Relaxed structures from a DFT study of the gas-phase oxidative addition Ir(acac)(CO) + H2O → IrH(acac)(OH)(CO); acac: acetylacetonate

They can include metastable forms and fragments. Learned potentials proposed many of the starting structures.

A free molecule (6 C, 9 H, 1 Ir and 4 O atoms, singlet), relaxed in ωB97X-D3(BJ):
20
pbc="F F F"
Ir -0.634 1.817 0.54
C -1.342 -2.45 0.973
H -1.312 -2.501 2.072
H -0.848 -3.335 0.553
H -2.401 -2.443 0.674
C -0.697 -1.161 0.525
O -1.243 -0.114 0.985
C 0.428 -1.213 -0.329
H 0.762 -2.203 -0.639
C 1.183 -0.124 -0.774
C 2.401 -0.356 -1.631
H 2.274 0.181 -2.584
H 3.28 0.075 -1.128
H 2.577 -1.42 -1.831
O 0.954 1.111 -0.515
C -2.035 2.553 1.495
O -2.916 2.998 2.069
H -1.637 1.6 -0.599
O 0.244 3.547 0.392
H 0.962 3.437 -0.246

The reactants' complex (6 C, 9 H, 1 Ir and 4 O atoms, singlet), relaxed in ωB97X-D3(BJ):
20
pbc="F F F"
Ir 0.172 1.864 0.29
C -2.87 -1.109 -0.028
H -2.848 -2.194 -0.193
H -3.464 -0.632 -0.823
H -3.37 -0.893 0.928
C -1.489 -0.5 -0.013
O -1.479 0.749 0.214
C -0.367 -1.329 -0.247
H -0.571 -2.384 -0.427
C 0.972 -0.931 -0.272
C 2.056 -1.944 -0.542
H 2.625 -1.636 -1.433
H 2.756 -1.96 0.308
H 1.655 -2.954 -0.699
O 1.391 0.266 -0.079
C -0.794 3.373 0.6
O -1.393 4.342 0.793
O 2.082 2.804 0.31
H 2.291 3.021 1.231
H 2.647 2.044 0.084
